Relaxed crystal structures

La3HfSb5 (P63/mcm), relaxed in PBEsol:
{"group": "P6_3/mcm", "cell": {"a": 9.499, "c": 6.293}, "sites": [["La", "6g", 0.3827, 0, 0.25], ["Hf", "2b", 0, 0, 0], ["Sb", "4d", "1/3", "2/3", 0], ["Sb", "6g", 0.7407, 0, 0.25]]}

Ac3HfAs5 (P63/mcm), relaxed in r2SCAN:
{"group": "P6_3/mcm", "cell": {"a": 9.381, "c": 6.203}, "sites": [["Ac", "6g", 0.3799, 0, 0.25], ["Hf", "2b", 0, 0, 0], ["As", "4d", "1/3", "2/3", 0], ["As", "6g", 0.7582, 0, 0.25]]}

Ac3HfAs5 (P63/m), relaxed in r2SCAN:
{"group": "P6_3/m", "cell": {"a": 9.411, "c": 6.219}, "sites": [["Ac", "6h", 0.3866, 0.0182, 0.25], ["Hf", "2b", 0, 0, 0], ["As", "4f", "1/3", "2/3", 0.0498], ["As", "6h", 0.7539, -0.0087, 0.25]]}

Ac3HfAs5 (P-62m), relaxed in r2SCAN:
{"group": "P-62m", "cell": {"a": 9.466, "c": 6.181}, "sites": [["Ac", "3f", 0.3744, 0, 0], ["Ac", "3g", 0.6229, 0, 0.5], ["Hf", "2e", 0, 0, 0.2479], ["As", "4h", "1/3", "2/3", 0.2066], ["As", "3f", 0.7598, 0, 0], ["As", "3g", 0.2421, 0, 0.5]]}

Ac3HfAs5 (P63/mcm), relaxed in PBEsol:
{"group": "P6_3/mcm", "cell": {"a": 9.235, "c": 6.087}, "sites": [["Ac", "6g", 0.3817, 0, 0.25], ["Hf", "2b", 0, 0, 0], ["As", "4d", "1/3", "2/3", 0], ["As", "6g", 0.7536, 0, 0.25]]}

Ac3ZrAs5 (P63/m), relaxed in r2SCAN:
{"group": "P6_3/m", "cell": {"a": 9.416, "c": 6.24}, "sites": [["Ac", "6h", 0.3874, 0.018, 0.25], ["Zr", "2b", 0, 0, 0], ["As", "4f", "1/3", "2/3", 0.0502], ["As", "6h", 0.7512, -0.0084, 0.25]]}
